Relaxed structures from a DFT study of a vacancy of Zr next to interstitial H in ZrO2 (P21/c)

They can include metastable forms, forms that only their symmetry keeps from distorting, and reference structures, such as a clean host or a free molecule. Many lattices were held, and may come from another functional. Learned potentials proposed many of the starting structures, and made any amorphous part.

A supercell with the defect (1 H, 48 O and 23 Zr atoms, charge -3), relaxed in r2SCAN:
72
Lattice="-6.0151 5.2249 5.2704 -6.0151 -5.2249 5.2704 3.43 0 10.5114" pbc="T T T"
O -3.524 0.828 3.471
Zr -1.755 -0.214 3.733
Zr -4.674 -2.85 4.177
Zr -4.679 2.398 4.174
O -2.931 -1.761 4.428
O -1.108 1.251 5.166
O -5.757 -1.275 5.367
O -0.615 -1.268 5.39
O -5.8 3.937 5.393
O -3.935 -3.436 6.118
O -3.931 1.732 6.078
Zr -2.172 -2.386 6.386
Zr -5.102 0.214 6.775
Zr 0.024 0.246 6.816
O -3.37 -0.856 7.07
O -6.788 -3.878 7.787
O -6.685 1.318 7.767
O -1.592 1.343 7.796
O -6.175 -1.368 7.981
O -1.058 -1.288 8.034
O -6.224 3.842 8.026
O -9.518 0.85 8.729
O -4.377 0.86 8.709
O 0.761 0.896 8.72
O -4.525 -4.454 8.766
Zr -7.774 -0.254 8.973
Zr -2.623 -0.209 9.013
Zr 2.488 -0.208 9.024
Zr -5.525 -2.888 9.408
Zr -5.582 2.351 9.429
H -3.787 4.428 9.366
O -8.926 -1.814 9.631
O -3.783 -1.781 9.674
O -3.836 3.498 9.683
O -7.142 1.266 10.382
O -1.996 1.285 10.403
O -6.643 -1.237 10.58
O -1.475 -1.226 10.633
O -4.769 1.745 11.298
O 0.381 1.711 11.33
O -4.815 -3.444 11.38
Zr -3.033 -2.428 11.612
Zr -3.04 2.877 11.62
Zr -8.18 -2.342 11.655
Zr -0.816 0.235 12.031
O -9.398 -0.895 12.138
Zr -11.024 0.192 12.143
Zr -6.008 0.202 12.085
O 0.901 -0.89 12.328
O -4.17 -0.81 12.297
O -4.258 4.373 12.346
O -2.371 1.373 13.026
O -7.402 1.47 12.97
O -2.425 -3.89 13.084
O -6.86 -1.44 13.129
O -1.885 -1.371 13.262
O -1.953 3.901 13.314
O -5.181 0.867 13.978
Zr -3.482 -0.235 14.227
Zr -6.48 -2.731 14.667
Zr -6.461 2.326 14.689
O -4.651 -1.753 14.948
O -4.709 3.485 14.975
O -2.819 1.25 15.649
O -2.811 -3.967 15.685
O -7.906 1.37 15.817
O -7.4 -1.379 16.051
O -5.573 1.67 16.59
Zr -3.916 -2.415 16.878
Zr -3.926 2.827 16.87
Zr -6.873 0.211 17.287
O -5.084 -0.876 17.578

A supercell with the defect (1 H, 48 O and 23 Zr atoms, charge -3), relaxed in HSE06:
72
Lattice="-6.0151 5.2249 5.2704 -6.0151 -5.2249 5.2704 3.43 0 10.5114" pbc="T T T"
O -3.506 0.856 3.441
Zr -1.76 -0.215 3.732
Zr -4.669 -2.854 4.179
Zr -4.675 2.392 4.175
O -2.948 -1.734 4.453
O -1.091 1.252 5.156
O -5.768 -1.281 5.378
O -0.63 -1.269 5.399
O -5.815 3.934 5.397
O -3.912 1.694 6.046
O -3.911 -3.473 6.088
Zr -2.174 -2.383 6.385
Zr -5.097 0.213 6.776
Zr 0.03 0.25 6.817
O -3.387 -0.887 7.097
O -6.781 -3.884 7.777
O -6.671 1.318 7.758
O -1.58 1.339 7.787
O -6.19 -1.367 7.991
O -1.069 -1.282 8.042
O -6.238 3.844 8.039
O -4.513 -4.412 8.735
O -9.502 0.875 8.699
O -4.364 0.882 8.685
O 0.774 0.914 8.697
Zr -7.778 -0.255 8.97
Zr -2.625 -0.21 9.012
Zr 2.487 -0.209 9.018
Zr -5.523 -2.885 9.41
Zr -5.581 2.345 9.431
H -3.782 4.421 9.369
O -8.947 -1.782 9.659
O -3.796 -1.756 9.702
O -3.86 3.512 9.72
O -7.13 1.269 10.371
O -1.984 1.29 10.394
O -6.661 -1.233 10.588
O -1.488 -1.22 10.641
O -4.756 1.723 11.278
O 0.393 1.689 11.305
O -4.8 -3.464 11.36
Zr -3.033 -2.426 11.611
Zr -3.041 2.875 11.623
Zr -8.187 -2.341 11.656
Zr -0.812 0.236 12.03
Zr -11.023 0.193 12.146
Zr -5.999 0.2 12.09
O -9.443 -0.954 12.183
O 0.888 -0.911 12.348
O -4.181 -0.832 12.323
O -4.268 4.353 12.367
O -2.36 1.368 13.018
O -7.376 1.483 12.957
O -2.411 -3.895 13.078
O -6.867 -1.442 13.13
O -1.896 -1.37 13.272
O -1.964 3.899 13.321
O -5.169 0.882 13.96
Zr -3.486 -0.24 14.229
Zr -6.476 -2.731 14.667
Zr -6.449 2.328 14.689
O -4.663 -1.734 14.97
O -4.721 3.506 14.995
O -2.805 1.25 15.641
O -2.801 -3.962 15.674
O -7.883 1.387 15.824
O -7.406 -1.385 16.064
O -5.55 1.645 16.564
Zr -3.92 -2.418 16.877
Zr -3.93 2.83 16.868
Zr -6.864 0.214 17.286
O -5.094 -0.898 17.599

A supercell with the defect (1 H, 48 O and 23 Zr atoms, charge -3), relaxed in PBEsol:
72
Lattice="-6.0151 5.2249 5.2704 -6.0151 -5.2249 5.2704 3.43 0 10.5114" pbc="T T T"
O -3.511 0.841 3.456
Zr -1.752 -0.222 3.732
Zr -4.675 -2.858 4.179
Zr -4.678 2.389 4.172
O -2.94 -1.752 4.438
O -1.103 1.251 5.164
O -5.758 -1.277 5.368
O -0.622 -1.267 5.393
O -5.805 3.936 5.392
O -3.925 -3.451 6.113
O -3.92 1.715 6.062
Zr -2.169 -2.378 6.386
Zr -5.102 0.22 6.773
Zr 0.022 0.252 6.819
O -3.378 -0.868 7.081
O -6.781 -3.88 7.783
O -6.681 1.315 7.763
O -1.59 1.341 7.794
O -6.177 -1.373 7.983
O -1.059 -1.286 8.036
O -6.233 3.837 8.026
O -9.507 0.86 8.717
O -4.368 0.869 8.698
O 0.768 0.904 8.712
O -4.531 -4.478 8.772
Zr -7.768 -0.261 8.969
Zr -2.622 -0.216 9.013
Zr 2.491 -0.215 9.022
Zr -5.525 -2.9 9.41
Zr -5.581 2.344 9.43
H -3.877 4.479 9.373
O -8.934 -1.801 9.641
O -3.787 -1.782 9.679
O -3.875 3.529 9.712
O -7.138 1.263 10.382
O -1.995 1.29 10.398
O -6.642 -1.239 10.578
O -1.478 -1.221 10.633
O -4.758 1.731 11.288
O 0.39 1.704 11.318
O -4.804 -3.454 11.372
Zr -3.026 -2.421 11.613
Zr -3.041 2.887 11.614
Zr -8.176 -2.338 11.652
Zr -0.817 0.245 12.029
Zr -11.035 0.192 12.135
Zr -6.005 0.208 12.082
O -9.424 -0.923 12.151
O 0.893 -0.898 12.336
O -4.174 -0.82 12.304
O -4.266 4.365 12.361
O -2.366 1.374 13.023
O -7.392 1.476 12.967
O -2.42 -3.891 13.085
O -6.856 -1.443 13.124
O -1.885 -1.372 13.263
O -1.957 3.901 13.314
O -5.171 0.874 13.967
Zr -3.478 -0.242 14.224
Zr -6.479 -2.739 14.665
Zr -6.454 2.325 14.689
O -4.655 -1.746 14.955
O -4.716 3.493 14.985
O -2.814 1.249 15.646
O -2.806 -3.969 15.684
O -7.894 1.378 15.824
O -7.397 -1.381 16.055
O -5.559 1.656 16.577
Zr -3.912 -2.408 16.877
Zr -3.927 2.831 16.87
Zr -6.872 0.216 17.291
O -5.089 -0.885 17.585

A supercell with the defect (1 H, 48 O and 23 Zr atoms, charge -3), relaxed in RPBE:
72
Lattice="-6.0151 5.2249 5.2704 -6.0151 -5.2249 5.2704 3.43 0 10.5114" pbc="T T T"
O -3.544 0.796 3.504
Zr -1.754 -0.22 3.735
Zr -4.678 -2.853 4.178
Zr -4.683 2.397 4.174
O -2.912 -1.795 4.4
O -1.121 1.248 5.172
O -5.747 -1.268 5.358
O -0.603 -1.267 5.385
O -5.788 3.941 5.387
O -3.956 1.775 6.112
O -3.965 -3.394 6.154
Zr -2.173 -2.389 6.39
Zr -5.106 0.219 6.774
Zr 0.019 0.249 6.815
O -3.349 -0.819 7.036
O -6.789 -3.875 7.795
O -6.699 1.321 7.775
O -1.604 1.35 7.801
O -6.16 -1.372 7.975
O -1.048 -1.298 8.028
O -6.21 3.839 8.017
O -4.391 0.836 8.737
O 0.745 0.877 8.742
O -4.519 -4.491 8.791
O -9.537 0.818 8.763
Zr -7.774 -0.259 8.975
Zr -2.621 -0.212 9.011
Zr 2.484 -0.213 9.024
Zr -5.519 -2.902 9.402
Zr -5.583 2.35 9.432
H -3.823 4.442 9.367
O -8.907 -1.85 9.596
O -3.762 -1.812 9.639
O -3.814 3.486 9.64
O -7.154 1.261 10.394
O -2.008 1.284 10.407
O -6.625 -1.241 10.574
O -1.462 -1.227 10.628
O -4.782 1.766 11.32
O -4.826 -3.427 11.395
O 0.368 1.734 11.36
Zr -3.03 -2.429 11.609
Zr -3.04 2.884 11.612
Zr -8.177 -2.337 11.652
Zr -0.82 0.239 12.034
O -9.352 -0.829 12.078
Zr -11.019 0.191 12.14
Zr -6.019 0.204 12.085
O 0.916 -0.865 12.306
O -4.164 -0.795 12.271
O -4.248 4.395 12.319
O -2.384 1.378 13.03
O -7.436 1.453 12.986
O -2.436 -3.887 13.086
O -6.866 -1.433 13.134
O -1.876 -1.376 13.254
O -1.946 3.899 13.306
O -5.198 0.847 13.998
Zr -3.482 -0.239 14.222
Zr -6.486 -2.729 14.668
Zr -6.475 2.317 14.69
O -4.639 -1.776 14.926
O -4.698 3.462 14.951
O -2.822 -3.974 15.692
O -2.835 1.247 15.654
O -7.928 1.347 15.805
O -7.397 -1.365 16.034
O -5.598 1.698 16.62
Zr -3.909 -2.41 16.88
Zr -3.925 2.83 16.869
Zr -6.879 0.21 17.288
O -5.069 -0.851 17.553
